Relaxed surfaces of WHfCu6Te4Se4 (F-43m)

Miller indices refer to the conventional cell with roughly a = 11.6 Å. A slab's termination, or an adsorbate's site, needn't be the most stable one. Unless it was free, the lattice is the bulk crystal's, which may come from another functional.

A (100) slab (12 Cu, 2 Hf, 8 Se, 8 Te and 2 W atoms), relaxed in r2SCAN:
32
Lattice="8.2245 0 0 0 8.2245 0 0 0 26.5952" pbc="T T F"
Cu 0 0 7.872
Te 2.052 4.112 8.821
Te 6.173 4.112 8.821
Se 2.071 0 8.948
Se 6.153 0 8.948
W 4.112 4.112 10.344
Cu 2.013 2.107 10.394
Cu 6.211 2.107 10.394
Cu 2.013 6.117 10.394
Cu 6.211 6.117 10.394
Hf 0 0 10.467
Te 4.112 1.987 11.856
Se 0 2.067 11.878
Se 0 6.158 11.878
Te 4.112 6.237 11.856
Cu 0 0 13.328
Cu 4.112 4.112 13.267
Te 2.125 0 14.739
Te 6.099 0 14.739
Se 2.046 4.112 14.717
Se 6.179 4.112 14.717
Hf 4.112 4.112 16.128
Cu 2.005 2.099 16.202
Cu 6.22 2.099 16.202
Cu 2.005 6.126 16.202
Cu 6.22 6.126 16.202
W 0 0 16.252
Se 4.112 2.041 17.647
Se 4.112 6.183 17.647
Te 0 2.061 17.775
Te 0 6.164 17.775
Cu 4.112 4.112 18.724

A (100) slab (12 Cu, 2 Hf, 8 Se, 8 Te and 2 W atoms), relaxed in r2SCAN with the first 16 atoms held:
32
Lattice="8.2245 0 0 0 8.2245 0 0 0 25.2387" pbc="T T F"
W 0 0 10.426
Cu 2.069 2.069 10.426
Cu 6.156 2.069 10.426
Hf 4.112 4.112 10.426
Cu 2.069 6.156 10.426
Cu 6.156 6.156 10.426
Te 0 2.117 11.923
Se 4.112 2.059 11.878
Te 0 6.107 11.923
Se 4.112 6.165 11.878
Cu 4.112 4.112 13.316
Cu 0 0 13.352
Te 1.995 4.112 14.744
Te 6.23 4.112 14.744
Se 2.053 0 14.79
Se 6.171 0 14.79
Cu 0 0 7.791
Cu 4.112 4.112 7.847
Te 2.189 0 8.895
Te 6.036 0 8.895
Se 2.024 4.112 8.917
Se 6.201 4.112 8.917
W 4.112 4.112 16.234
Hf 0 0 16.293
Cu 2.046 2.059 16.254
Cu 6.178 2.059 16.254
Cu 2.046 6.166 16.254
Cu 6.178 6.166 16.254
Se 0 2.119 17.602
Se 0 6.105 17.602
Te 4.112 2.069 17.766
Te 4.112 6.155 17.766

A (111) slab (12 Cu, 2 Hf, 8 Se, 8 Te and 2 W atoms), relaxed in r2SCAN with the first 16 atoms held:
32
Lattice="8.2245 0 0 -4.1123 7.1226 0 0 0 26.7622" pbc="T T F"
Cu 0 2.36 10.878
Cu -2.069 5.943 10.878
Cu 2.069 5.943 10.878
Se 2.053 1.185 11.709
Se 6.171 1.185 11.709
Se 4.112 4.752 11.709
Te 0 4.748 11.783
Hf 0 0 12.547
Cu 2.043 1.18 14.215
Cu 6.181 1.18 14.215
Cu 4.112 4.763 14.215
Te -1.995 3.597 15.04
Te 1.995 3.597 15.04
Te 0 7.052 15.04
Se 0 0 15.061
W 4.112 2.374 15.905
Se 4.112 2.374 7.269
Cu 4.112 0.205 8.076
Cu 2.234 3.459 8.076
Cu 5.991 3.459 8.076
Te 0 2.284 8.323
Te -2.134 5.981 8.323
Te 2.134 5.981 8.323
W 0 4.748 9.184
Cu -2.025 3.579 17.593
Cu 2.025 3.579 17.593
Cu 0 7.087 17.593
Se 0 2.452 18.447
Se -1.989 5.896 18.447
Se 1.989 5.896 18.447
Te 4.112 2.374 18.497
Hf 0 4.748 19.3
